Relaxed structures: KTlI2

In KTlI2, every I atom was replaced by Cl or Br. Each began in the structure of KTlI2, and the atoms and the lattice relaxed within its symmetry.

KTlBr2 (P-3m1), held on the lattice of KTlI2, relaxed in PBE (Quantum ESPRESSO):
{"group": "P-3m1", "cell": {"a": 4.956, "c": 8.59}, "sites": [["Br", "2d", "1/3", "2/3", 0.749], ["K", "1b", 0, 0, 0.5], ["Tl", "1a", 0, 0, 0]]}
